Relaxed structures from a DFT study of the gas-phase reaction MoO2Br2 + Si(OH)(NH2)3 → MoO2(OSi(NH2)3)Br + HBr; second reactant: a molecular model of a silanol on nitride, surface modeled: silicon nitride

They can include metastable forms and fragments. Learned potentials proposed many of the starting structures.

A free molecule (1 Br, 6 H, 1 Mo, 3 N, 3 O and 1 Si atoms, singlet), relaxed in ωB97X-D3(BJ):
15
pbc="F F F"
Mo -1.103 0.325 -1.822
Br -2.423 -1.696 -2.212
N 0.121 -1.234 -0.276
H -0.503 -1.966 0.038
H 0.954 -1.649 -0.671
Si 0.26 0.205 0.721
N -0.258 0.139 2.326
H 0.303 -0.21 3.084
H -1.183 0.424 2.601
N 1.885 0.687 0.633
H 2.391 0.621 -0.238
H 2.196 1.479 1.176
O -0.863 1.096 -0.11
O -2.098 1.442 -2.554
O 0.321 0.336 -2.695

The reactants' complex (2 Br, 7 H, 1 Mo, 3 N, 3 O and 1 Si atoms, singlet), relaxed in ωB97X-D3(BJ):
17
pbc="F F F"
Mo -0.841 0.005 -2.071
Br -2.8 -0.818 -0.762
Br 1.568 0.745 -2.281
O -0.83 -1.139 -3.272
O -1.514 1.379 -2.73
N 1.865 0.456 1.266
H 2.098 0.94 2.119
H 2.572 0.55 0.553
Si 0.259 0.117 0.871
N 0.215 -1.181 -0.339
H 1.124 -1.502 -0.653
H -0.358 -1.973 -0.07
N -0.642 -0.158 2.271
H -1.643 -0.034 2.251
H -0.34 -0.79 2.995
O -0.568 1.269 -0.013
H -0.166 2.135 -0.134
